Relaxed structures: Pnma CoB(001) on Fm-3m LaTe(100)

8 cells of CoB(001) on 6 of LaTe(100), with [100] along [01-3]; the film is strained by +4.8% and −3.6% in the plane and −0.1% along its normal. The learned potential PET-MAD placed the film on the substrate, for up to three pairs of terminations. DFT then relaxed up to 6 Å on each side of the interface, with the rest of the substrate held and the rest of the film rigid, and the same atoms of each slab alone.

The interface (96 B, 96 Co, 24 La and 24 Te atoms), relaxed in r2SCAN+rVV10:
240
Lattice="4.5725 9.1449 0 -9.1449 9.1449 0 0 0 35.84" pbc="T T F"
Te -4.557 4.565 6.549
Te 0.015 4.565 6.549
Te -9.13 9.137 6.549
Te -4.557 9.137 6.549
Te 0.015 9.137 6.549
Te -4.557 13.71 6.549
La -2.271 2.28 6.961
La -6.843 6.853 6.961
La -2.271 6.853 6.961
La 2.302 6.853 6.961
La -6.843 11.425 6.961
La -2.271 11.425 6.961
La -4.565 4.566 9.881
La 0.008 4.566 9.881
La -9.137 9.139 9.881
La -4.565 9.139 9.881
La 0.008 9.139 9.881
La -4.565 13.711 9.881
Te -2.278 2.281 10.036
Te -6.85 6.853 10.036
Te -2.278 6.853 10.036
Te 2.295 6.853 10.036
Te -6.85 11.426 10.036
Te -2.278 11.426 10.036
La -2.267 2.289 13.124
La -2.294 6.801 13.214
La 2.317 6.915 13.193
La -6.804 11.438 13.172
La -2.339 11.412 13.157
Te -0.031 13.687 13.245
Te 0.051 4.579 13.268
La -6.856 6.855 13.271
Te -4.567 9.097 13.308
Te -0.027 9.139 13.251
Te -9.097 9.171 13.311
Te -4.572 13.755 13.306
Te 2.306 11.389 16.181
Te -2.509 11.435 16.3
Te -6.604 11.458 16.34
Te -2.299 6.607 16.442
Te 2.312 7.1 16.429
Te -6.83 6.86 16.622
La -0.134 9.212 16.715
La -0.051 13.475 16.651
La 0.15 4.545 16.797
La -4.518 9 17.038
La -9.047 9.338 17.027
La -4.551 13.844 17.039
Co -2.758 11.066 18.826
Co 2.212 8.51 18.933
B 1.013 2.263 19.019
Co -2.337 5.167 18.951
Co -5.59 6.41 18.973
B -2.356 9.162 19.033
Co -6.125 11.762 18.966
B -5.596 16.188 18.959
Co -3.617 16.389 19.013
B -1.888 3.212 19.111
Co 0.037 3.956 19.078
B -4.366 4.89 19.109
Co -0.28 9.616 19.085
B 0.321 7.604 19.265
B -3.143 14.419 19.442
B -5.647 9.82 19.515
B -0.483 5.847 19.734
B -3.586 6.651 19.749
B 4.29 8.796 19.73
Co -7.525 9.714 19.742
B -3.891 12.638 19.705
Co -5.106 14.343 19.726
Co -0.81 1.691 19.773
B 2.126 4.343 19.838
Co -1.559 7.58 19.844
B -6.309 8.097 19.788
Co -4.165 8.637 19.817
B 1.667 10.308 19.758
Co 0.824 12.2 19.837
Co -1.67 13.278 19.81
Co 1.59 6.271 19.871
B -1.092 11.365 19.86
B -2.193 5.918 20.835
B -5.072 7.099 20.839
B 2.854 9.289 20.787
Co -4.674 10.928 20.815
B -2.705 11.713 20.785
B -5.672 12.671 20.767
Co 1.37 2.803 20.898
Co -1.493 3.995 20.945
B 0.633 4.766 20.864
Co 3.618 7.355 20.925
B -8.02 8.11 20.851
Co 0.834 8.546 20.945
Co -2.044 9.788 20.892
B 0.142 10.516 20.881
Co -4.293 5.197 20.984
Co -2.481 15.48 20.959
Co -3.761 13.201 21.72
Co 0.164 0.507 21.794
B -0.526 2.438 21.825
B -3.379 3.603 21.849
Co -0.336 6.289 21.779
Co -3.195 7.399 21.803
B -1.111 8.196 21.83
Co -6.034 8.655 21.763
B -3.91 9.323 21.846
Co 1.973 10.838 21.777
Co -0.876 12.003 21.826
Co -6.592 14.229 21.82
B 1.774 6.981 21.85
B -6.837 10.464 21.855
B -1.61 13.895 21.864
B -4.527 15.04 21.858
B 1.012 2.144 22.803
B -1.806 3.313 22.806
Co 0.302 4.076 22.802
Co -2.553 5.229 22.822
Co -5.395 6.399 22.831
B 3.316 6.724 22.842
B 0.471 7.887 22.81
Co 2.575 8.639 22.815
B -2.378 9.042 22.795
Co -0.268 9.802 22.808
B -5.196 10.218 22.767
Co -3.117 10.978 22.806
Co -5.957 12.066 22.77
B -2.933 14.758 22.8
Co -3.708 16.651 22.805
B -0.089 13.606 22.853
Co -0.852 1.788 23.747
Co 1.434 6.36 23.747
Co -1.423 7.503 23.747
Co -4.281 8.646 23.747
Co -7.139 9.789 23.747
Co 0.863 12.076 23.747
Co -1.995 13.219 23.747
Co -4.853 14.362 23.747
B 2.196 4.462 23.759
B -0.661 5.605 23.759
B -3.519 6.748 23.759
B -6.377 7.892 23.759
B 4.483 9.035 23.759
B 1.625 10.178 23.759
B -1.233 11.321 23.759
B -4.091 12.464 23.759
Co 1.397 2.838 24.741
Co -1.461 3.981 24.741
B 0.634 4.735 24.73
Co -4.319 5.124 24.741
B -2.224 5.879 24.73
B -5.082 7.022 24.73
Co 3.683 7.411 24.741
B -7.94 8.165 24.73
Co 0.825 8.554 24.741
B 2.92 9.308 24.73
Co -2.033 9.697 24.741
B 0.062 10.451 24.73
Co -4.891 10.84 24.741
B -2.796 11.594 24.73
B -5.654 12.737 24.73
Co -2.604 15.412 24.741
Co 0.25 0.554 25.678
B -0.513 2.446 25.685
B -3.371 3.589 25.685
Co 2.536 5.126 25.678
Co -0.322 6.269 25.678
B 1.773 7.018 25.685
Co -3.18 7.412 25.678
B -1.085 8.161 25.685
Co -6.037 8.555 25.678
B -3.943 9.305 25.685
B -6.8 10.448 25.685
Co 1.964 10.842 25.678
Co -0.893 11.985 25.678
Co -3.751 13.128 25.678
B -1.656 13.877 25.685
B -4.514 15.02 25.685
B 1.054 2.182 26.645
B -1.804 3.325 26.645
B 3.34 6.755 26.645
B 0.482 7.898 26.645
B -2.375 9.041 26.645
B -5.233 10.184 26.645
B -0.089 13.613 26.645
B -2.947 14.756 26.645
Co 0.286 4.065 26.651
Co -2.572 5.208 26.651
Co -5.43 6.352 26.651
Co 2.572 8.638 26.651
Co -0.286 9.781 26.651
Co -3.144 10.924 26.651
Co -6.002 12.067 26.651
Co -3.715 16.64 26.651
Co -0.878 1.754 27.555
B 2.179 4.429 27.643
B -0.679 5.572 27.643
Co 1.409 6.326 27.555
B -3.536 6.715 27.643
Co -1.449 7.469 27.555
B -6.394 7.858 27.643
Co -4.307 8.613 27.555
B 4.465 9.001 27.643
Co -7.165 9.756 27.555
B 1.608 10.145 27.643
B -1.25 11.288 27.643
Co 0.837 12.042 27.555
B -4.108 12.431 27.643
Co -2.021 13.185 27.555
Co -4.878 14.328 27.555
Co 1.371 2.817 28.633
Co -1.487 3.96 28.633
B 0.616 4.694 28.621
Co -4.345 5.104 28.633
B -2.242 5.837 28.621
B -5.099 6.981 28.621
Co 3.657 7.39 28.633
B -7.957 8.124 28.621
Co 0.799 8.533 28.633
B 2.902 9.267 28.621
Co -2.059 9.676 28.633
B 0.045 10.41 28.621
Co -4.917 10.819 28.633
B -2.813 11.553 28.621
B -5.671 12.696 28.621
Co -2.63 15.392 28.633
Co 0.335 0.67 29.407
B -0.514 2.465 29.383
B -3.372 3.608 29.383
Co 2.621 5.242 29.407
Co -0.237 6.385 29.407
B 1.772 7.037 29.383
Co -3.094 7.529 29.407
B -1.086 8.18 29.383
Co -5.952 8.672 29.407
B -3.943 9.323 29.383
B -6.801 10.466 29.383
Co 2.05 10.958 29.407
Co -0.808 12.101 29.407
Co -3.666 13.244 29.407
B -1.657 13.896 29.383
B -4.515 15.039 29.383

The strained slab of Pnma CoB(001) alone (96 B and 96 Co atoms), relaxed in r2SCAN+rVV10:
192
Lattice="4.5725 9.1449 0 -9.1449 9.1449 0 0 0 24" pbc="T T F"
B -1.65 3.557 6.822
Co -2.756 5.186 6.849
B 0.634 8.126 6.821
Co -0.473 9.758 6.848
B -5.075 10.419 6.822
Co -6.191 12.043 6.849
B -2.794 14.99 6.821
Co -3.903 16.617 6.848
Co 0.366 3.938 6.873
Co -5.35 6.224 6.872
Co 2.65 8.512 6.87
Co -3.059 10.8 6.871
B 0.944 1.967 7.002
B 3.239 6.544 6.993
B -2.478 8.832 6.992
B -0.2 13.397 7.004
B -3.311 7.058 7.425
B -9.028 9.345 7.427
B -1.024 11.632 7.423
B -6.736 13.917 7.421
Co -0.98 1.866 7.603
B -0.672 5.557 7.594
Co 1.316 6.437 7.603
Co -1.193 7.505 7.597
B -6.387 7.842 7.594
Co -4.401 8.725 7.603
Co -6.907 9.79 7.596
B 1.614 10.128 7.596
Co 1.094 12.078 7.597
B -4.104 12.412 7.593
Co -2.123 13.299 7.602
Co -4.621 14.364 7.598
B 0.665 4.76 8.63
B -2.227 5.959 8.583
B -5.051 7.047 8.629
B -7.942 8.245 8.582
B 2.953 9.332 8.629
B 0.06 10.53 8.582
B -2.763 11.619 8.63
B -5.656 12.817 8.582
Co 1.429 2.866 8.736
Co -1.432 4.054 8.708
Co -4.286 5.154 8.736
Co 3.71 7.435 8.734
Co 0.85 8.623 8.708
Co -2.005 9.722 8.734
Co -4.864 10.91 8.709
Co -2.577 15.485 8.708
Co 0.253 0.597 9.533
Co 2.537 5.165 9.536
Co -3.179 7.453 9.537
Co -0.891 12.028 9.533
B -0.518 2.478 9.612
B -3.333 3.612 9.618
Co -0.313 6.286 9.589
B 1.769 7.049 9.613
B -1.048 8.185 9.619
Co -6.029 8.572 9.59
B -3.947 9.335 9.613
B -6.763 10.47 9.619
Co 1.97 10.856 9.59
Co -3.745 13.142 9.589
B -1.661 13.909 9.612
B -4.477 15.044 9.619
B 1.067 2.192 10.584
B -1.797 3.339 10.595
Co 0.307 4.095 10.592
Co -2.542 5.257 10.59
Co -5.409 6.38 10.592
B 3.353 6.764 10.583
B 0.49 7.912 10.596
Co 2.594 8.666 10.592
B -2.362 9.05 10.584
Co -0.258 9.83 10.59
B -5.226 10.198 10.597
Co -3.122 10.953 10.592
Co -5.971 12.116 10.59
B -0.075 13.624 10.584
B -2.94 14.77 10.595
Co -3.687 16.689 10.59
Co -0.838 1.812 11.525
B 2.21 4.487 11.536
B -0.647 5.63 11.536
Co 1.448 6.385 11.525
B -3.505 6.773 11.536
Co -1.409 7.528 11.525
B -6.363 7.916 11.536
Co -4.267 8.671 11.525
B 4.497 9.059 11.536
Co -7.125 9.814 11.525
B 1.639 10.202 11.536
B -1.219 11.345 11.536
Co 0.877 12.1 11.525
B -4.077 12.489 11.536
Co -1.981 13.243 11.525
Co -4.839 14.386 11.525
Co 1.411 2.863 12.519
Co -1.447 4.006 12.519
B 0.648 4.76 12.507
Co -4.305 5.149 12.519
B -2.21 5.903 12.507
B -5.068 7.046 12.507
Co 3.697 7.435 12.519
B -7.926 8.189 12.507
Co 0.839 8.578 12.519
B 2.934 9.332 12.507
Co -2.019 9.721 12.519
B 0.076 10.476 12.507
Co -4.877 10.864 12.519
B -2.782 11.619 12.507
B -5.639 12.762 12.507
Co -2.59 15.437 12.519
Co 0.264 0.578 13.456
B -0.499 2.47 13.462
B -3.357 3.613 13.462
Co 2.55 5.151 13.456
Co -0.308 6.294 13.456
B 1.787 7.043 13.462
Co -3.166 7.437 13.456
B -1.071 8.186 13.462
Co -6.023 8.58 13.456
B -3.929 9.329 13.462
B -6.786 10.472 13.462
Co 1.978 10.866 13.456
Co -0.879 12.009 13.456
Co -3.737 13.152 13.456
B -1.642 13.902 13.462
B -4.5 15.045 13.462
B 1.068 2.207 14.423
B -1.79 3.35 14.423
Co 0.3 4.09 14.428
Co -2.558 5.233 14.428
Co -5.416 6.376 14.428
B 3.354 6.779 14.423
B 0.496 7.922 14.423
Co 2.586 8.662 14.428
B -2.361 9.065 14.423
Co -0.272 9.805 14.428
B -5.219 10.209 14.423
Co -3.13 10.949 14.428
Co -5.988 12.092 14.428
B -0.075 13.638 14.423
B -2.933 14.781 14.423
Co -3.701 16.664 14.428
Co -0.864 1.778 15.333
Co 1.423 6.351 15.333
Co -1.435 7.494 15.333
Co -4.293 8.637 15.333
Co -7.151 9.78 15.333
Co 0.851 12.066 15.333
Co -2.007 13.21 15.333
Co -4.865 14.353 15.333
B 2.193 4.454 15.421
B -0.665 5.597 15.421
B -3.522 6.74 15.421
B -6.38 7.883 15.421
B 4.479 9.026 15.421
B 1.622 10.169 15.421
B -1.236 11.312 15.421
B -4.094 12.455 15.421
Co 1.385 2.842 16.411
Co -1.473 3.985 16.411
B 0.63 4.719 16.399
Co -4.331 5.128 16.411
B -2.227 5.862 16.399
B -5.085 7.005 16.399
Co 3.671 7.414 16.411
B -7.943 8.148 16.399
Co 0.813 8.557 16.411
B 2.917 9.291 16.399
Co -2.045 9.7 16.411
B 0.059 10.434 16.399
Co -4.902 10.844 16.411
B -2.799 11.577 16.399
B -5.657 12.72 16.399
Co -2.616 15.416 16.411
B -0.5 2.489 17.16
B -3.358 3.632 17.16
Co -0.222 6.41 17.184
B 1.786 7.061 17.16
Co -3.08 7.553 17.184
B -1.072 8.205 17.16
Co -5.938 8.696 17.184
B -3.929 9.348 17.16
Co -8.796 9.839 17.184
B -6.787 10.491 17.16
Co 2.064 10.982 17.184
Co -0.794 12.126 17.184
Co -3.652 13.269 17.184
B -1.643 13.92 17.16
Co -6.51 14.412 17.184
B -4.501 15.063 17.16

The interface (96 B, 96 Co, 24 La and 24 Te atoms), relaxed in r2SCAN+rVV10:
240
Lattice="4.5725 9.1449 0 -9.1449 9.1449 0 0 0 35.84" pbc="T T F"
Te -4.557 4.565 6.542
Te 0.015 4.565 6.542
Te -9.13 9.137 6.542
Te -4.557 9.137 6.542
Te 0.015 9.137 6.542
Te -4.557 13.71 6.542
La -2.271 2.28 6.954
La -6.843 6.853 6.954
La -2.271 6.853 6.954
La 2.302 6.853 6.954
La -6.843 11.425 6.954
La -2.271 11.425 6.954
La -4.565 4.566 9.874
La 0.008 4.566 9.874
La -9.137 9.139 9.874
La -4.565 9.139 9.874
La 0.008 9.139 9.874
La -4.565 13.711 9.874
Te -2.278 2.281 10.029
Te -6.85 6.853 10.029
Te -2.278 6.853 10.029
Te 2.295 6.853 10.029
Te -6.85 11.426 10.029
Te -2.278 11.426 10.029
La -2.276 6.854 13.126
La -2.285 11.365 13.119
La -2.229 2.281 13.231
Te -4.612 9.097 13.249
Te 0.061 9.113 13.186
La -6.875 11.401 13.201
Te 0.016 13.668 13.239
La -2.294 15.924 13.205
Te 0.023 4.581 13.26
La 2.345 6.819 13.273
Te -4.566 13.647 13.268
Te -4.547 18.247 13.308
Te -2.42 6.892 16.199
Te -2.272 11.219 16.182
Te -7.06 11.463 16.348
Te -2.326 15.753 16.398
Te -2.16 2.275 16.461
Te 2.498 6.696 16.531
La 0.062 9.045 16.544
La -0.103 4.81 16.802
La -0.031 13.467 16.862
La -4.657 9.065 17.035
La -4.48 13.367 17.041
La -4.541 18.247 17.041
Co -1.6 3.308 18.908
Co -7.697 11.347 18.9
Co -2.645 14.831 18.899
Co -5.556 15.937 18.917
B -2.384 5.143 19.046
Co 0.759 7.932 19.037
B -2.982 10.839 19.026
B 0.434 3.848 19.133
B -5.204 6.346 19.119
B 2.727 8.569 19.101
Co -2.154 9.014 19.072
B -0.171 9.644 19.123
Co -4.942 10.316 19.145
B -3.577 16.544 19.075
Co -4.336 4.641 19.174
B -5.784 12.024 19.179
B -3.447 6.432 19.488
B 1.523 9.621 19.747
B -4.061 12.012 19.669
B -0.792 4.895 19.798
B -1.386 10.657 19.797
Co -1.03 1.057 19.914
Co 1.15 5.601 19.897
Co -1.462 6.756 19.895
B -6.504 7.273 19.856
Co -4.556 8 19.912
Co -7.353 9.07 19.871
Co 0.56 11.375 19.875
Co -2.078 12.517 19.861
B -7.064 12.984 19.865
Co -5.099 13.704 19.909
B -4.795 17.529 19.853
B -3.149 13.997 20.831
B -2.02 2.553 20.864
Co 0.049 3.258 20.929
Co -2.713 4.394 20.924
B 0.332 7.16 20.945
Co 2.363 7.871 20.938
B -2.588 8.235 20.867
B -5.44 9.488 20.939
Co -3.339 10.122 20.947
B -8.278 10.583 20.883
B -0.276 12.912 20.934
Co -1.183 14.718 20.937
B -6.014 15.184 20.882
Co -3.934 15.866 20.899
Co -0.503 8.962 20.957
Co -6.314 11.295 20.978
Co -3.391 6.644 21.842
Co 1.737 10.095 21.847
B 0.979 11.959 21.846
Co -3.943 12.382 21.833
B -0.754 1.659 21.857
Co -0.512 5.508 21.875
B 1.566 6.25 21.866
B -1.32 7.355 21.867
Co -6.248 7.82 21.86
B -4.171 8.524 21.867
B -7.052 9.668 21.875
Co -1.099 11.235 21.862
B -1.904 13.09 21.86
Co -6.815 13.54 21.864
B -4.74 14.259 21.854
Co -4.516 18.089 21.863
Co -1.675 3.206 22.835
B 0.418 3.975 22.834
B -2.428 5.114 22.82
B -5.305 6.268 22.82
Co 0.616 7.799 22.845
B 2.707 8.557 22.827
Co -2.239 8.933 22.824
B -0.152 9.694 22.834
Co -5.1 10.101 22.828
B -3.006 10.837 22.824
Co -7.996 11.222 22.839
B -5.874 11.992 22.832
Co 0.048 13.528 22.817
Co -2.852 14.65 22.82
Co -5.673 15.799 22.826
B -3.584 16.55 22.827
B -0.873 4.842 23.794
Co 1.224 5.598 23.806
B -3.73 5.985 23.794
Co -1.634 6.741 23.806
B -6.588 7.129 23.794
Co -4.492 7.884 23.806
Co -7.35 9.027 23.806
B 1.414 9.415 23.794
Co 3.51 10.17 23.806
B -1.444 10.558 23.794
Co 0.652 11.313 23.806
B -4.302 11.701 23.794
Co -2.206 12.456 23.806
B -7.16 12.844 23.794
Co -5.064 13.6 23.806
B -4.873 17.417 23.794
Co 0.081 3.311 24.749
Co -2.777 4.454 24.749
Co 2.367 7.884 24.749
Co -0.491 9.027 24.749
Co -3.349 10.17 24.749
Co -6.206 11.313 24.749
Co -1.062 14.742 24.749
Co -3.92 15.885 24.749
B -2.015 2.556 24.76
B 0.271 7.129 24.76
B -2.587 8.272 24.76
B -5.444 9.415 24.76
B -8.302 10.558 24.76
B -0.3 12.844 24.76
B -3.158 13.988 24.76
B -6.016 15.131 24.76
B -0.721 1.688 25.717
Co -0.522 5.519 25.703
B 1.566 6.26 25.717
Co -3.38 6.663 25.703
B -1.292 7.403 25.717
Co -6.238 7.806 25.703
B -4.15 8.546 25.717
B -7.008 9.69 25.717
Co 1.764 10.092 25.703
Co -1.094 11.235 25.703
B 0.994 11.976 25.717
Co -3.951 12.378 25.703
B -1.864 13.119 25.717
Co -6.809 13.521 25.703
B -4.721 14.262 25.717
Co -4.523 18.094 25.703
Co -1.657 3.238 26.678
B 0.391 3.94 26.68
B -2.467 5.083 26.68
B -5.325 6.226 26.68
Co 0.629 7.811 26.678
B 2.677 8.513 26.68
Co -2.229 8.954 26.678
B -0.181 9.656 26.68
Co -5.087 10.097 26.678
B -3.039 10.799 26.68
Co -7.945 11.24 26.678
B -5.896 11.942 26.68
Co 0.057 13.526 26.678
Co -2.8 14.669 26.678
Co -5.658 15.813 26.678
B -3.61 16.514 26.68
B -0.862 4.871 27.64
Co 1.19 5.546 27.59
B -3.72 6.014 27.64
Co -1.667 6.689 27.59
B -6.577 7.157 27.64
Co -4.525 7.832 27.59
Co -7.383 8.975 27.59
B 1.424 9.443 27.64
Co 3.477 10.118 27.59
B -1.433 10.586 27.64
Co 0.619 11.261 27.59
B -4.291 11.729 27.64
Co -2.239 12.405 27.59
B -7.149 12.873 27.64
Co -5.097 13.548 27.59
B -4.863 17.445 27.64
Co 0.042 3.289 28.595
Co -2.816 4.432 28.595
Co 2.328 7.861 28.595
Co -0.53 9.004 28.595
Co -3.388 10.148 28.595
Co -6.246 11.291 28.595
Co -1.101 14.72 28.595
Co -3.959 15.863 28.595
B -1.903 2.71 28.872
B 0.383 7.283 28.872
B -2.475 8.426 28.872
B -5.333 9.569 28.872
B -8.191 10.712 28.872
B -0.189 12.998 28.872
B -3.047 14.141 28.872
B -5.904 15.284 28.872
B -0.723 1.607 29.462
Co -0.407 5.604 29.454
B 1.563 6.18 29.462
Co -3.265 6.747 29.454
B -1.295 7.323 29.462
Co -6.123 7.891 29.454
B -4.152 8.466 29.462
Co -8.98 9.034 29.454
B -7.01 9.609 29.462
Co 1.879 10.177 29.454
Co -0.979 11.32 29.454
B 0.992 11.895 29.462
Co -3.836 12.463 29.454
B -1.866 13.038 29.462
Co -6.694 13.606 29.454
B -4.724 14.181 29.462

The strained slab of Pnma CoB(001) alone (96 B and 96 Co atoms), relaxed in r2SCAN+rVV10:
192
Lattice="4.5725 9.1449 0 -9.1449 9.1449 0 0 0 24" pbc="T T F"
Co -1.516 3.366 6.835
B 0.476 3.966 6.802
Co -4.386 4.5 6.832
B -2.385 5.101 6.802
B -5.243 6.248 6.802
Co 0.759 7.933 6.833
B 2.758 8.53 6.801
Co -2.087 9.084 6.836
B -0.097 9.68 6.802
Co -4.954 10.217 6.832
B -2.954 10.82 6.802
Co -7.81 11.366 6.835
B -5.816 11.96 6.801
Co -2.661 14.8 6.836
Co -5.521 15.936 6.833
B -3.525 16.538 6.802
B -0.699 5.079 7.334
B -6.412 7.366 7.334
B -1.268 10.799 7.33
B -6.988 13.07 7.347
B -4.706 17.641 7.348
B -3.568 6.196 7.363
B 1.58 9.631 7.357
B -4.138 11.916 7.357
Co -1.049 1.069 7.632
Co 1.246 5.645 7.633
Co -1.627 6.787 7.632
Co -4.464 7.926 7.633
Co -7.337 9.076 7.632
Co 0.679 11.358 7.633
Co -2.198 12.505 7.632
Co -5.043 13.642 7.633
B -1.986 2.586 8.637
B 0.295 7.154 8.635
B -2.557 8.304 8.639
B -5.419 9.439 8.633
B -8.276 10.588 8.637
B -0.276 12.868 8.634
B -3.13 14.019 8.638
B -5.988 15.157 8.635
Co 0.039 3.233 8.669
Co -2.821 4.377 8.667
Co 2.325 7.806 8.667
Co -0.531 8.949 8.669
Co -3.393 10.092 8.667
Co -6.247 11.235 8.668
Co -1.102 14.664 8.668
Co -3.964 15.808 8.668
B -0.751 1.626 9.598
Co -0.51 5.5 9.572
B 1.535 6.198 9.597
Co -3.366 6.644 9.574
B -1.322 7.341 9.597
Co -6.224 7.786 9.572
B -4.18 8.485 9.598
B -7.038 9.627 9.597
Co 1.779 10.073 9.573
Co -1.081 11.215 9.571
B 0.964 11.914 9.597
Co -3.938 12.359 9.573
B -1.894 13.057 9.597
Co -6.795 13.502 9.573
B -4.752 14.2 9.598
Co -4.51 18.075 9.572
Co -1.665 3.22 10.559
B 0.431 3.966 10.554
B -2.428 5.108 10.554
B -5.285 6.251 10.554
Co 0.622 7.791 10.559
B 2.717 8.537 10.554
Co -2.236 8.935 10.56
B -0.14 9.681 10.554
Co -5.095 10.077 10.559
B -2.999 10.824 10.554
Co -7.951 11.221 10.56
B -5.856 11.967 10.554
Co 0.05 13.506 10.559
Co -2.807 14.651 10.559
Co -5.666 15.793 10.559
B -3.57 16.54 10.554
B -0.858 4.831 11.519
Co 1.238 5.587 11.531
B -3.716 5.974 11.519
Co -1.62 6.73 11.531
B -6.574 7.118 11.519
Co -4.477 7.873 11.531
Co -7.335 9.016 11.531
B 1.428 9.404 11.519
Co 3.524 10.159 11.531
B -1.429 10.547 11.519
Co 0.667 11.302 11.531
B -4.287 11.69 11.519
Co -2.191 12.445 11.531
B -7.145 12.833 11.519
Co -5.049 13.588 11.531
B -4.859 17.406 11.519
B -2 2.545 12.485
Co 0.096 3.3 12.473
Co -2.762 4.443 12.473
B 0.286 7.118 12.485
Co 2.382 7.873 12.473
B -2.572 8.261 12.485
Co -0.476 9.016 12.473
B -5.43 9.404 12.485
Co -3.334 10.159 12.473
B -8.287 10.547 12.485
Co -6.192 11.302 12.473
B -0.286 12.833 12.485
B -3.143 13.976 12.485
Co -1.048 14.731 12.473
B -6.001 15.12 12.485
Co -3.905 15.874 12.473
B -0.706 1.677 13.442
Co -0.507 5.508 13.428
B 1.58 6.249 13.442
Co -3.365 6.652 13.428
B -1.277 7.392 13.442
Co -6.223 7.795 13.428
B -4.135 8.535 13.442
B -6.993 9.679 13.442
Co 1.779 10.081 13.428
Co -1.079 11.224 13.428
B 1.009 11.965 13.442
Co -3.937 12.367 13.428
B -1.849 13.108 13.442
Co -6.795 13.51 13.428
B -4.707 14.251 13.442
Co -4.508 18.083 13.428
Co -1.643 3.227 14.403
B 0.405 3.929 14.404
B -2.453 5.072 14.404
B -5.31 6.215 14.404
Co 0.643 7.8 14.403
B 2.692 8.502 14.404
Co -2.214 8.943 14.403
B -0.166 9.645 14.404
Co -5.072 10.086 14.403
B -3.024 10.788 14.404
Co -7.93 11.229 14.403
B -5.882 11.931 14.404
Co 0.072 13.515 14.403
Co -2.786 14.659 14.403
Co -5.644 15.802 14.403
B -3.596 16.503 14.404
Co 1.205 5.535 15.315
Co -1.653 6.678 15.315
Co -4.511 7.821 15.315
Co -7.368 8.964 15.315
Co 3.491 10.107 15.315
Co 0.634 11.25 15.315
Co -2.224 12.394 15.315
Co -5.082 13.537 15.315
B -0.847 4.86 15.364
B -3.705 6.003 15.364
B -6.563 7.146 15.364
B 1.439 9.432 15.364
B -1.419 10.575 15.364
B -4.277 11.719 15.364
B -7.134 12.862 15.364
B -4.848 17.434 15.364
Co 0.056 3.278 16.319
Co -2.801 4.421 16.319
Co 2.342 7.85 16.319
Co -0.515 8.993 16.319
Co -3.373 10.137 16.319
Co -6.231 11.28 16.319
Co -1.087 14.709 16.319
Co -3.945 15.852 16.319
B -1.889 2.699 16.597
B 0.397 7.272 16.597
B -2.461 8.415 16.597
B -5.318 9.558 16.597
B -8.176 10.701 16.597
B -0.174 12.987 16.597
B -3.032 14.13 16.597
B -5.89 15.274 16.597
B -0.708 1.596 17.186
Co -0.392 5.593 17.178
B 1.578 6.169 17.186
Co -3.25 6.736 17.178
B -1.28 7.312 17.186
Co -6.108 7.88 17.178
B -4.138 8.455 17.186
Co -8.966 9.023 17.178
B -6.995 9.598 17.186
Co 1.894 10.166 17.178
Co -0.964 11.309 17.178
B 1.006 11.884 17.186
Co -3.822 12.452 17.178
B -1.851 13.027 17.186
Co -6.68 13.595 17.178
B -4.709 14.17 17.186
